Relaxed structures from a DFT study of the aqueous cleavage of the W-O bond of WO2(OH)-OWO2OH (a cluster model of WO3) by H3PO4; 3 further explicit waters

They can include metastable forms and fragments. Learned potentials proposed many of the starting structures.

The reactants' complex (11 H, 14 O, 1 P and 2 W atoms, singlet), relaxed in B3LYP-D4 in a continuum of water:
28
pbc="F F F"
O -0.252 -3.777 0.607
W -0.402 -2.066 0.794
O 1.168 -1.559 1.387
O -1.437 -2.129 2.414
O -0.116 -1.541 -1.095
W 0.543 -0.332 -2.314
O 0.132 -0.834 -3.92
O 2.287 -0.256 -2.162
O -0.174 1.372 -2.01
O 2.826 3.068 1.479
P 2.248 1.782 0.783
O 3.22 1.525 -0.423
O 2.422 0.636 1.83
O 0.831 2.012 0.38
O -2.862 0.455 -1.009
O -2.49 -2.106 -0.158
O -1.039 0.139 1.002
H -1.678 -1.268 2.795
H 0.179 1.787 -1.167
H 3.751 3.022 1.78
H 2.924 0.824 -1.076
H 1.925 -0.235 1.646
H -2.252 0.897 -1.627
H -3.703 0.936 -1.061
H -2.742 -1.256 -0.6
H -3.198 -2.3 0.478
H -1.785 0.401 0.414
H -0.326 0.804 0.831

The products' complex (11 H, 14 O, 1 P and 2 W atoms, singlet), relaxed in B3LYP-D4 in a continuum of water:
28
pbc="F F F"
O -3.085 0.709 3.479
W -1.71 0.81 2.409
O -1.404 -0.783 1.653
O -0.21 1.345 3.418
O -2.061 2 1.141
W 2.146 0.53 0.307
O 2.052 1.071 1.959
O 3.592 -0.373 0.054
O 2.658 2.139 -0.564
O 0.253 1.76 -3.08
P -0.445 1.129 -1.808
O 0.624 0.384 -0.972
O -0.873 2.429 -1.065
O -1.563 0.199 -2.157
O 0.493 -3.063 -0.923
O 1.152 -1.27 0.968
O -1.828 -1.818 -0.649
H 0.664 1.324 2.945
H 2.104 2.934 -0.47
H 0.561 1.116 -3.742
H 0.909 -2.97 -1.797
H -1.357 2.272 -0.172
H 0.551 -4.007 -0.703
H -1.001 -2.371 -0.801
H 1.037 -1.965 0.264
H 0.229 -1.096 1.307
H -1.727 -1.424 0.292
H -1.758 -1.012 -1.295

An intermediate (11 H, 14 O, 1 P and 2 W atoms, singlet), relaxed in B3LYP-D4 in a continuum of water:
28
pbc="F F F"
O -0.669 -3.441 1.449
W -0.517 -1.719 1.408
O 1.095 -1.415 2.041
O -1.6 -1.368 2.96
O -0.046 -1.457 -0.472
W 0.212 -0.501 -2.041
O 1.85 -0.697 -2.641
O -0.757 -1.386 -3.166
O -0.589 1.214 -2.338
O 2.875 0.296 1.413
P 2.703 0.978 0.033
O 3.297 2.402 0.33
O 3.646 0.312 -1.027
O 1.285 0.986 -0.466
O -2.804 0.935 -0.511
O -2.561 -1.601 0.361
O -0.766 0.587 1.283
H -1.696 -0.439 3.225
H -0.112 1.956 -1.924
H 2.168 -0.401 1.674
H 3.413 2.982 -0.445
H 3.111 -0.146 -1.747
H -3.623 1.451 -0.554
H -2.271 1.176 -1.295
H -2.763 -0.719 -0.051
H -3.299 -1.788 0.964
H -1.57 0.871 0.788
H -0.013 0.932 0.748

An intermediate (11 H, 14 O, 1 P and 2 W atoms, singlet), relaxed in B3LYP-D4 in a continuum of water:
28
pbc="F F F"
O 2.395 -0.279 1.866
W 1.418 1.145 2.192
O 2.106 2.524 1.347
O 1.341 1.564 4.032
O -0.203 0.83 1.516
W -1.679 0.32 -0.004
O -2.862 -0.402 -1.052
O -1.345 1.857 -0.773
O -2.875 0.68 1.437
O -1.154 -1.686 0.858
P -0.003 -1.954 -0.11
O 1.375 -2.262 0.53
O -0.003 -0.603 -0.892
O -0.232 -3.174 -1.035
O -2.53 -2.98 -2.139
O 1.933 0.838 -2.158
O 1.03 2.899 -1.024
H 1.314 0.865 4.708
H -2.513 1.127 2.221
H -2.483 -2.933 -3.107
H 1.792 -1.515 1.076
H 2.817 0.6 -1.837
H -1.147 -3.155 -1.52
H -2.8 -2.081 -1.847
H 1.315 0.192 -1.738
H 1.469 2.097 -1.537
H 1.453 2.878 -0.11
H 0.069 2.607 -0.898
